Relaxed structures from a DFT study of these cases:
- an O vacancy with added 2 H near the interface of amorphous Al2O3 on amorphous InGaZn4O7
- an O vacancy near the interface of amorphous Al2O3 on amorphous InGaZn4O7

They can include metastable forms and reference structures, such as a clean host or a free molecule. Learned potentials proposed many of the starting structures, and made any amorphous part.

A periodic cell (Al52Ga11H2In11O154Zn44, charge +2), relaxed in HSE06:
274
Lattice="11 0 0 0 11 0 0 0 25.5228" pbc="T T T"
Al 3.618 1.346 0.012
Zn 3.542 4.356 0.054
Zn 0.561 1.349 0.179
O 5.494 3.861 0.188
O 8.579 7.774 0.183
Al 10.689 4.583 0.328
Zn 2.251 6.965 0.365
Zn 10.53 7.908 0.45
Zn 5.104 8.648 0.379
Ga 6.65 0.501 0.5
O 7.013 9.733 0.569
In 7.6 5.844 0.682
O 3.212 8.842 0.77
Zn 8.627 2.307 1.413
O 3.004 5.601 1.426
O 6.029 7.21 1.424
O 3.938 1.876 1.674
O 10.445 1.564 1.823
O 6.871 1.363 2.109
O 7.779 3.985 2.067
O 10.875 4.472 2.116
O 0.886 7.598 2.102
In 7.755 8.463 2.112
In 5.732 3.194 2.259
Zn 4.478 6.518 2.363
Zn 1.37 5.693 2.566
O 8.675 6.597 2.567
Zn 2.39 8.891 2.599
Zn 10.704 10.898 2.759
Ga 3.074 0.967 3.034
O 9.55 9.356 2.954
O 1.69 10.686 3.023
Zn 0.347 2.792 3.157
O 4.899 4.878 3.304
Zn 10.499 7.686 3.527
In 8.95 4.821 3.636
O 3.819 7.911 3.614
O 6.975 9.584 3.651
O 4.408 0.013 3.841
Zn 6.326 0.63 3.848
O 2.186 2.43 3.825
O 5.53 2.531 4.371
O 1.978 5.457 4.442
Zn 5.296 8.947 4.44
In 3.473 3.858 4.603
Ga 8.667 10.003 4.599
O 10.226 3.399 4.698
O 10.305 0.16 4.774
Zn 5.782 5.727 4.826
O 0.963 8.399 4.856
O 9.97 6.321 5.025
Zn 1.102 10.354 5.045
Zn 2.64 7.303 5.066
O 7.595 5.003 5.287
O 7.691 0.416 5.365
O 6.38 7.37 5.565
Zn 4.282 0.486 5.722
In 0.402 4.845 5.723
O 8.954 8.641 5.812
Zn 9.417 1.532 5.913
Ga 8.159 6.864 5.897
O 4.652 4.643 6.074
O 2.418 0.2 6.207
In 6.452 3.228 6.173
O 5.077 9.74 6.21
In 10.796 7.994 6.571
O 1.798 3.569 6.684
O 3.281 7.705 6.841
Zn 1.476 1.664 6.894
Zn 6.648 10.768 6.907
O 5.398 1.447 7.044
O 8.197 2.449 7.153
Zn 5.353 8.109 7.219
O 0.568 6.181 7.4
Zn 2.814 9.574 7.439
O 10.717 1.441 7.589
O 8.701 6.879 7.737
O 0.818 9.367 7.653
Zn 4.673 5.12 7.948
O 6.24 4.033 8.205
Zn 2.322 6.808 8.221
Zn 9.715 2.844 8.505
Ga 1.957 3.798 8.525
O 6.783 9.605 8.451
Zn 4.237 1.183 8.578
O 5.586 6.75 8.56
Zn 0.092 10.827 8.642
Zn 6.98 2.333 8.755
Zn 7.289 5.649 8.754
Zn 10.24 5.759 8.877
O 2.602 2.14 8.996
O 3.844 10.301 8.966
O 3.1 5.102 9.105
In 8.341 8.463 9.167
O 8.79 4.494 9.263
O 0.364 4 9.385
O 9.498 10.127 9.672
O 5.711 1.402 9.935
O 2.397 7.692 9.884
O 8.59 2.061 10.124
Zn 5.661 10.182 10.053
O 10.383 7.129 10.25
O 1.155 10.968 10.314
Zn 5.559 7.285 10.422
O 7.547 7.051 10.468
Ga 8.492 0.335 10.736
In 2.838 9.599 10.716
In 2.183 1.667 11.016
Ga 8.454 3.782 10.953
Ga 1.034 7.275 10.985
Zn 3.496 5.149 11.091
Zn 0.377 4.323 11.328
O 4.73 8.805 11.29
Zn 10.723 9.929 11.33
O 7.136 10.335 11.327
Ga 5.48 2.412 11.424
O 6.717 3.801 11.494
O 3.81 3.239 11.634
Zn 8.989 6.902 11.821
O 3.499 0.313 11.873
O 9.612 4.88 11.878
O 4.954 6.093 11.94
O 1.628 5.74 11.955
O 1.16 8.799 12.005
O 9.63 0.326 12.193
O 0.691 2.587 12.153
O 9.373 8.633 12.68
Zn 6.503 5.31 12.775
Ga 10.184 1.803 13.025
Zn 4.649 7.767 12.997
Zn 7.712 9.579 13.004
O 5.743 1.547 13.132
O 8.703 2.877 13.373
Al 4.161 0.566 13.466
Zn 4.139 3.546 13.711
O 8.051 6.133 13.671
Zn 0.024 8.72 13.67
Al 1.717 6.01 13.775
Zn 9.521 4.782 13.891
O 2.911 7.416 13.895
H 2.99 4.765 13.982
O 6.299 8.23 14.14
O 3.28 1.871 14.175
Ga 7.074 2.443 14.172
Zn 1.556 2.662 14.235
O 6.059 4.058 14.323
O 0.497 4.432 14.37
O 0.323 6.951 14.382
O 4.179 9.973 14.379
O 0.094 1.408 14.521
O 7.172 10.561 14.631
O 1.259 9.765 14.806
Al 2.78 8.852 14.924
Al 7.56 7.243 14.984
Al 5.756 9.674 15.268
Al 0.354 0.078 15.591
O 7.741 1.86 15.832
O 9.033 7.852 15.911
O 9.687 10.473 15.943
Al 8.072 0.16 15.976
Al 10.684 6.891 16.01
Al 5.908 4.685 16.056
O 4.232 5.514 16.125
O 1.922 3.266 16.214
Al 0.302 4.258 16.179
O 9.714 5.354 16.187
O 6.805 6.278 16.247
O 4.841 3.101 16.342
O 5.302 0.062 16.596
O 3.08 8.246 16.561
Al 3.404 4.028 16.671
O 1.09 5.816 16.715
O 6.361 8.829 16.726
O 7.322 4.033 17.034
Al 9.687 9.088 17.022
O 0.921 0.552 17.091
O 0.239 8.271 17.085
Al 4.838 1.613 17.276
O 10.721 3.068 17.278
Al 8.43 5.312 17.453
Al 3.555 6.472 17.531
Al 1.417 2.115 17.575
Al 7.717 2.388 17.578
O 7.695 0.015 17.73
H 1.204 5.929 17.676
Al 1.853 8.63 17.83
Al 6.438 7.449 17.863
O 3.224 1.567 17.958
Al 6.078 10.184 18.008
O 3.154 4.727 18.216
O 6.144 2.21 18.395
O 5.039 6.576 18.502
O 7.795 6.569 18.545
O 2.361 7.168 18.642
O 9.447 9.486 18.706
O 8.988 1.928 18.757
O 2.189 10.007 18.83
Al 10.343 3.173 19.047
O 9.205 4.59 18.971
O 6.033 8.803 19.131
Al 8.999 0.201 19.239
Al 3.251 0.35 19.242
O 1.269 2.894 19.178
O 5.03 0.097 19.307
Al 5.754 3.097 19.843
Al 2.546 4.124 19.786
O 6.479 4.686 20.056
O 1.093 5.342 20.08
Al 8.24 5.605 20.112
Al 5.203 5.913 20.15
Al 9.978 8.52 20.071
O 4.002 3.057 20.244
O 0.705 8.425 20.152
O 10.662 0.298 20.265
Al 1.986 6.982 20.374
O 9.346 6.992 20.446
Al 1.155 10.151 20.443
O 7.784 10.939 20.532
Al 5.045 8.625 20.603
O 3.587 5.552 20.706
Al 6.096 0.331 20.828
O 2.441 0.379 20.805
O 10.436 3.092 20.919
O 3.317 8.309 20.98
O 5.976 2.04 21.231
O 5.858 7.149 21.228
Al 0.479 4.423 21.428
O 9.461 9.196 21.619
Al 10.735 1.493 21.654
O 5.33 9.981 21.658
Al 4.36 2.575 21.95
O 2.117 3.83 21.98
O 8.385 5.533 21.986
O 1.83 6.654 22.159
Al 9.018 7.298 22.178
Al 8.417 10.53 22.224
O 0.922 10.079 22.369
O 9.242 1.164 22.53
Al 3.273 5.336 22.547
Al 2.337 0.307 22.591
O 3.97 1.1 22.798
Al 2.983 8.058 22.767
O 1.075 1.648 22.886
O 4.709 4.064 22.868
O 6.862 0.3 23.028
O 10.75 4.838 22.986
O 7.643 7.9 23.042
Al 5.98 7.206 23.122
O 4.213 6.815 23.192
O 10.434 7.507 23.25
O 7.539 3.385 23.419
Al 8.918 4.604 23.355
Al 10.616 9.312 23.396
Al 5.086 10.544 23.395
O 3.256 9.823 23.475
Al 7.899 1.667 23.561
Al 1.627 3.277 23.739
Al 0.804 6.369 23.665
O 8.978 9.954 23.883
Al 6.039 4.212 24.052
O 2.259 5.075 24.084
O 5.758 8.861 24.089
O 6.552 5.865 24.239
O 1.933 7.861 24.231
Al 7.718 8.896 24.553
O 3.007 2.725 24.715
Al 2.122 9.564 25.003
O 5.051 0.401 25.089
O 0.388 3.165 25.078
O 9.07 4.745 25.135
O 0.302 9.533 25.098
O 8.022 1.48 25.281
O 0.342 6.156 25.428
O 2.171 0.321 25.462

A periodic cell (Al52Ga11H2In11O154Zn44, charge +2), relaxed in HSE06:
274
Lattice="11 0 0 0 11 0 0 0 25.5228" pbc="T T T"
Al 3.615 1.344 0.013
Zn 3.544 4.357 0.049
Zn 0.557 1.344 0.174
O 5.497 3.867 0.184
O 8.573 7.771 0.176
Al 10.686 4.581 0.328
Zn 2.247 6.965 0.364
Zn 10.525 7.907 0.441
Zn 5.101 8.648 0.378
Ga 6.649 0.5 0.495
O 7.009 9.732 0.565
In 7.594 5.843 0.679
O 3.209 8.841 0.767
Zn 8.626 2.305 1.406
O 3 5.599 1.422
O 6.028 7.21 1.421
O 3.937 1.875 1.674
O 10.443 1.562 1.819
O 6.872 1.363 2.102
O 7.779 3.983 2.063
O 10.871 4.47 2.116
O 0.884 7.597 2.094
In 7.754 8.463 2.106
In 5.733 3.192 2.251
Zn 4.475 6.519 2.354
Zn 1.366 5.693 2.56
O 8.676 6.598 2.562
Zn 2.385 8.893 2.595
Zn 10.709 10.897 2.758
O 9.549 9.358 2.945
Ga 3.073 0.965 3.034
O 1.69 10.685 3.025
Zn 0.346 2.788 3.152
O 4.901 4.877 3.289
Zn 10.495 7.686 3.515
In 8.953 4.819 3.627
O 3.819 7.913 3.603
O 6.975 9.586 3.641
O 4.41 0.01 3.837
Zn 6.326 0.628 3.839
O 2.184 2.429 3.823
O 5.523 2.53 4.363
O 1.978 5.454 4.434
Zn 5.292 8.954 4.426
In 3.477 3.858 4.585
Ga 8.667 10.006 4.589
O 10.226 3.393 4.696
O 10.306 0.16 4.771
Zn 5.784 5.728 4.807
O 0.96 8.395 4.842
O 9.971 6.317 5.016
Zn 2.636 7.304 5.049
Zn 1.098 10.349 5.059
O 7.693 0.423 5.35
O 7.595 5.002 5.275
O 6.38 7.369 5.546
Zn 4.291 0.491 5.719
In 0.404 4.845 5.715
O 8.95 8.639 5.797
Zn 9.419 1.542 5.897
Ga 8.157 6.863 5.884
O 4.653 4.646 6.056
O 2.425 0.216 6.197
In 6.454 3.23 6.158
O 5.094 9.747 6.201
In 10.79 7.991 6.557
O 1.795 3.579 6.691
O 3.285 7.721 6.817
Zn 1.475 1.676 6.875
Zn 6.661 10.775 6.899
O 5.403 1.454 7.045
O 8.192 2.444 7.139
Zn 5.351 8.11 7.194
O 0.57 6.186 7.388
Zn 2.81 9.583 7.432
O 10.721 1.458 7.585
O 0.808 9.4 7.597
O 8.701 6.876 7.721
Zn 4.678 5.124 7.923
O 6.24 4.035 8.19
Zn 2.33 6.807 8.186
O 6.809 9.624 8.448
Zn 9.704 2.846 8.494
Ga 1.951 3.81 8.531
O 5.592 6.754 8.535
Zn 4.227 1.197 8.57
Zn 0.089 10.834 8.631
Zn 6.965 2.328 8.74
Zn 7.294 5.645 8.738
Zn 10.242 5.747 8.866
O 3.843 10.317 8.946
O 2.604 2.161 9.012
O 3.109 5.12 9.081
O 8.791 4.484 9.245
In 8.357 8.459 9.158
O 0.377 4.036 9.411
O 9.513 10.123 9.666
O 2.379 7.739 9.825
O 5.697 1.407 9.938
Zn 5.683 10.205 10.034
O 8.576 2.055 10.099
O 10.362 7.145 10.217
O 1.156 10.967 10.3
Zn 5.569 7.291 10.39
O 7.548 7.05 10.454
Ga 8.496 0.332 10.714
In 2.848 9.619 10.7
Ga 8.443 3.77 10.939
Ga 1.019 7.306 10.918
In 2.155 1.678 11.019
Zn 3.527 5.171 11.043
O 4.749 8.832 11.234
Zn 10.74 9.944 11.341
O 7.15 10.332 11.328
Ga 5.469 2.433 11.416
O 6.693 3.83 11.445
Zn 0.381 4.355 11.37
O 3.807 3.28 11.643
Zn 8.981 6.896 11.815
O 3.47 0.328 11.882
O 9.59 4.888 11.853
O 1.666 5.8 11.917
O 4.953 6.129 11.938
O 1.167 8.787 11.996
O 0.655 2.589 12.125
O 9.62 0.314 12.18
O 9.4 8.601 12.707
Zn 6.487 5.301 12.763
Ga 10.16 1.804 13.021
Zn 4.786 7.869 12.953
Zn 7.786 9.636 13.016
O 5.712 1.563 13.124
O 8.622 2.821 13.287
Al 4.139 0.616 13.468
Zn 4.109 3.588 13.697
O 8.033 6.107 13.675
Al 1.932 6.219 13.667
Zn 0.055 8.67 13.678
O 3.056 7.564 13.841
Zn 9.438 4.711 13.859
H 2.862 4.811 13.991
O 6.362 8.296 14.129
O 3.241 1.927 14.153
Ga 7.043 2.417 14.183
Zn 1.479 2.633 14.275
O 6.03 4.057 14.318
O 0.192 4.164 14.433
O 0.463 6.883 14.389
O 4.218 10.048 14.4
O 0.086 1.288 14.461
O 7.208 10.64 14.629
O 1.276 9.73 14.817
Al 2.845 8.925 14.945
Al 7.578 7.248 14.976
Al 5.806 9.735 15.27
Al 0.356 0.034 15.596
O 7.766 1.897 15.85
O 9.076 7.843 15.853
Al 8.105 0.195 16.002
Al 10.742 6.86 16.004
O 9.691 10.458 15.974
Al 5.889 4.702 16.055
O 4.191 5.498 16.101
O 1.891 3.249 16.225
Al 0.225 4.218 16.198
O 6.75 6.32 16.223
O 4.832 3.104 16.347
O 9.725 5.396 16.291
O 5.322 0.086 16.608
O 3.094 8.253 16.561
Al 3.375 4.01 16.671
O 1.12 5.763 16.707
O 6.415 8.867 16.717
O 7.313 4.069 17.042
Al 9.688 9.049 17.017
O 0.938 0.542 17.078
O 0.252 8.25 17.084
Al 4.841 1.627 17.297
O 10.691 3.034 17.325
Al 8.444 5.315 17.508
Al 3.538 6.45 17.525
Al 1.403 2.105 17.591
Al 7.718 2.423 17.598
O 7.701 0.04 17.747
H 1.186 5.846 17.674
Al 6.423 7.454 17.833
Al 1.862 8.624 17.83
O 3.222 1.569 17.967
Al 6.089 10.2 18.015
O 3.158 4.71 18.223
O 6.143 2.237 18.405
O 5.034 6.559 18.477
O 7.775 6.582 18.549
O 2.367 7.165 18.642
O 9.436 9.47 18.698
O 8.962 1.936 18.8
O 2.196 10.004 18.831
O 9.182 4.58 19.019
Al 10.327 3.162 19.085
O 5.99 8.801 19.108
Al 8.988 0.196 19.238
Al 3.254 0.35 19.247
O 1.266 2.882 19.198
O 5.038 0.115 19.314
Al 2.543 4.114 19.792
Al 5.752 3.106 19.86
O 6.469 4.697 20.072
O 1.087 5.336 20.078
Al 8.213 5.614 20.137
Al 5.191 5.922 20.135
O 0.7 8.42 20.146
Al 9.973 8.517 20.07
O 10.659 0.292 20.259
O 4.001 3.054 20.256
Al 1.981 6.977 20.37
Al 1.155 10.145 20.439
O 9.333 6.994 20.452
O 7.776 10.919 20.534
Al 5.029 8.632 20.596
O 3.58 5.553 20.704
Al 6.096 0.335 20.843
O 2.439 0.375 20.807
O 10.435 3.086 20.944
O 3.304 8.311 20.98
O 5.98 2.046 21.244
O 5.848 7.156 21.217
Al 0.478 4.424 21.434
O 9.467 9.195 21.622
Al 10.736 1.48 21.659
O 5.317 9.982 21.656
Al 4.359 2.574 21.96
O 2.114 3.829 21.985
O 8.374 5.543 22.002
O 1.822 6.651 22.157
Al 9.016 7.303 22.184
Al 8.412 10.52 22.225
O 0.918 10.078 22.367
O 9.238 1.154 22.528
Al 3.27 5.336 22.546
Al 2.335 0.304 22.591
O 3.967 1.097 22.801
Al 2.975 8.057 22.765
O 1.075 1.642 22.892
O 4.705 4.066 22.872
O 6.855 0.297 23.021
O 10.746 4.843 22.988
O 7.633 7.914 23.031
Al 5.974 7.21 23.114
O 4.208 6.816 23.187
O 10.429 7.508 23.258
O 7.538 3.386 23.416
Al 8.918 4.604 23.358
Al 10.613 9.313 23.394
Al 5.078 10.54 23.395
O 3.249 9.821 23.476
Al 7.894 1.665 23.553
Al 1.627 3.275 23.742
Al 0.799 6.367 23.666
O 8.973 9.953 23.885
Al 6.04 4.217 24.047
O 2.257 5.075 24.085
O 5.751 8.861 24.088
O 6.548 5.872 24.234
O 1.927 7.861 24.23
Al 7.712 8.896 24.55
O 3.008 2.724 24.716
Al 2.119 9.563 25.003
O 5.047 0.399 25.088
O 0.386 3.163 25.077
O 9.066 4.741 25.137
O 0.299 9.536 25.096
O 8.018 1.479 25.273
O 0.337 6.153 25.428
O 2.17 0.32 25.465
